Relaxed surfaces of NaTeO3F (P21/c)

Miller indices refer to the conventional cell with roughly a = 5.0 Å, b = 5.3 Å, c = 12.4 Å, beta = 89.5°. A slab's termination, or an adsorbate's site, needn't be the most stable one. Unless it was free, the lattice is the bulk crystal's, which may come from another functional.

A (011) slab (12 F, 12 Na, 36 O and 12 Te atoms), relaxed in r2SCAN+rVV10:
72
Lattice="5.0557 0 0 0.1946 13.6098 0 0 0 28.0576" pbc="T T F"
O 3.362 3.6 7.442
F 4.526 10.271 7.422
Na 4.003 12.55 7.891
Na 3.783 5.755 7.99
O 0.457 1.942 8.106
O 2.261 8.884 8.056
O 2.909 0.928 8.497
O 4.701 7.84 8.489
Te 3.857 2.631 8.859
F 0.856 13.071 8.912
O 1.819 6.239 9.032
Te 3.807 9.522 9.045
Te 1.321 7.916 9.48
O 3.27 11.177 9.52
Te 1.344 1.156 9.661
F 4.593 4.245 9.68
O 2.285 2.837 10.029
O 0.431 9.598 10.03
O 4.714 1.754 10.434
O 2.883 8.527 10.486
Na 1.435 11.617 10.82
Na 1.413 4.853 10.905
O 1.871 0.231 11.114
F 0.574 7.223 11.125
O 3.235 5.493 12.174
F 4.632 12.13 12.151
Na 3.696 0.881 12.386
Na 3.767 7.734 12.519
O 2.316 10.804 12.816
O 0.399 3.954 12.867
O 2.837 2.885 13.264
O 4.756 9.762 13.267
Te 3.777 4.582 13.629
F 0.531 1.47 13.703
O 1.908 8.168 13.839
Te 3.874 11.459 13.801
O 3.343 13.126 14.218
Te 1.376 9.835 14.257
Te 1.279 3.101 14.429
F 4.525 6.213 14.354
O 2.219 4.799 14.794
O 0.495 11.531 14.79
O 4.657 3.729 15.19
O 2.934 10.49 15.242
Na 1.483 13.56 15.539
Na 1.359 6.803 15.672
O 1.82 2.191 15.883
F 0.618 9.164 15.906
F 4.482 0.461 16.933
O 3.185 7.453 16.944
Na 3.643 2.831 17.153
Na 3.815 9.677 17.237
O 0.342 5.93 17.624
O 2.368 12.766 17.572
O 2.77 4.847 18.029
O 4.82 11.695 18.027
F 0.462 3.438 18.378
Te 3.712 6.528 18.396
O 1.98 10.116 18.537
Te 3.929 13.378 18.578
O 3.236 1.444 19.026
Te 1.443 11.771 19.013
F 4.394 8.223 19.146
Te 1.199 5.053 19.198
O 2.147 6.756 19.561
O 0.549 13.453 19.569
O 4.598 5.742 19.952
O 2.99 12.41 20.001
Na 1.273 1.929 20.067
Na 1.247 8.743 20.167
O 1.694 4.083 20.616
F 0.724 11.023 20.636

A (001) slab (4 F, 4 Na, 12 O and 4 Te atoms), relaxed in r2SCAN+rVV10:
24
Lattice="5.0557 0 0 0 5.1131 0 0 0 25.5746" pbc="T T F"
O 3.026 3.957 7.436
F 4.367 1.169 7.574
Na 1.151 2.644 7.608
Te 3.576 5.007 8.784
O 2.015 1.056 9.011
O 0.195 4.069 9.114
O 4.453 1.032 10.166
O 2.634 4.061 10.254
Te 1.077 0.103 10.475
F 0.325 3.948 11.729
O 1.611 1.135 11.849
Na 3.493 2.497 11.773
O 2.958 3.691 13.726
F 4.244 1.392 13.846
Na 1.076 5.053 13.802
Te 3.492 2.659 15.1
O 1.935 1.505 15.321
O 0.116 3.589 15.409
O 4.374 1.513 16.46
O 2.555 3.613 16.564
Te 0.993 2.45 16.791
Na 3.418 0.088 17.967
F 0.202 3.725 18.001
O 1.543 1.401 18.138

A (010) slab (8 F, 8 Na, 24 O and 8 Te atoms), relaxed in r2SCAN+rVV10:
48
Lattice="5.0557 0 0 0.1946 12.6128 0 0 0 24.8638" pbc="T T F"
F 0.844 10.435 7.452
O 3.118 11.954 7.546
O 0.477 0.481 7.554
O 3.354 2.236 7.556
Te 3.859 0.784 8.474
Na 1.364 8.585 8.657
Te 1.553 11.764 8.674
Na 3.814 3.957 8.875
O 4.939 12.043 9.647
O 2.306 0.561 9.678
O 2.07 10.386 9.74
F 4.508 8.401 9.836
F 4.579 2.012 9.871
O 1.81 4.123 9.972
O 4.684 5.812 10.041
O 2.244 6.932 10.001
Te 1.3 5.505 11.006
Na 1.406 2.085 11.149
Na 3.87 10.587 11.082
Te 3.798 7.188 11.178
O 2.869 5.743 12.142
O 0.431 6.904 12.102
O 3.263 8.582 12.173
F 0.547 4.279 12.28
F 0.644 10.585 12.584
O 3.166 2.276 12.691
O 2.967 12.049 12.722
O 0.334 0.597 12.762
Te 3.7 0.881 13.686
Na 1.503 8.391 13.714
Na 3.772 4.28 13.782
Te 1.397 11.812 13.858
O 4.782 12.118 14.822
O 2.147 0.626 14.863
O 1.908 10.43 14.891
F 4.41 2.095 15.028
F 4.677 8.318 14.993
O 1.973 4.08 15.124
O 4.842 5.737 15.217
O 2.403 6.868 15.186
Na 3.912 10.263 15.989
Na 1.267 2.279 16.207
Te 1.456 5.458 16.19
Te 3.956 7.091 16.39
O 3.02 5.648 17.318
O 0.574 6.788 17.31
O 3.451 8.542 17.308
F 0.746 4.129 17.412

A (012) slab (12 F, 12 Na, 36 O and 12 Te atoms), relaxed in r2SCAN+rVV10 with the first 36 atoms held:
72
Lattice="5.0557 0 0 0.1946 16.2375 0 0 0 29.2391" pbc="T T F"
O 1.814 8.629 11.93
Te 1.181 2.443 12.11
O 0.301 4.221 12.122
O 1.716 0.727 12.197
Na 1.277 6.377 12.237
O 0.398 12.645 12.499
O 2.74 3.354 12.864
Na 3.681 9.562 12.946
Te 3.777 13.471 13.042
O 2.838 11.74 13.194
F 4.531 15.241 13.256
F 4.433 7.237 13.398
F 0.428 2.286 13.886
F 0.525 10.52 14.027
O 2.218 14.021 14.089
Te 1.279 12.29 14.241
Na 1.375 16.199 14.337
O 2.121 6.17 14.419
O 4.658 13.116 14.784
Na 3.584 3.147 15.046
O 3.145 8.796 15.086
O 4.561 5.302 15.161
Te 3.68 7.08 15.173
O 3.048 0.894 15.353
O 1.814 11.85 15.902
Te 1.181 5.663 16.082
O 0.301 7.441 16.094
O 1.716 3.948 16.169
Na 1.277 9.597 16.209
O 0.398 15.865 16.47
O 2.74 6.574 16.836
Na 3.681 12.783 16.917
Te 3.582 0.454 17.014
F 4.336 2.224 17.228
O 2.838 14.961 17.166
F 4.433 10.457 17.369
O 3.308 10.733 7.421
O 0.468 9.334 8.528
Te 3.871 10.255 9.027
Na 3.845 6.455 9.162
O 2.922 8.49 9.244
F 4.399 4.043 9.43
F 4.635 12.017 9.415
F 0.684 7.191 10.046
O 2.3 10.762 10.136
Te 1.349 9.058 10.241
Na 1.451 12.784 10.402
O 2.131 2.914 10.458
O 4.717 9.854 10.803
O 3.129 5.569 11.135
O 4.567 2.067 11.197
Te 3.672 3.853 11.191
Na 3.783 16.22 11.255
O 3.24 13.962 11.386
F 0.383 5.415 17.858
F 0.52 13.726 17.932
O 2.022 1.015 18.05
Na 1.094 3.045 18.14
Te 1.264 15.497 18.228
O 2.191 9.428 18.388
O 4.472 0.158 18.738
Na 3.692 6.581 18.998
O 4.651 8.55 19.106
O 3.255 12.044 19.109
Te 3.747 10.304 19.178
O 1.766 15.019 19.872
O 1.766 7.13 19.972
Na 1.324 12.774 20.041
Te 1.266 8.861 20.07
O 0.381 10.666 20.058
O 2.819 9.772 20.813
F 0.523 8.693 21.782
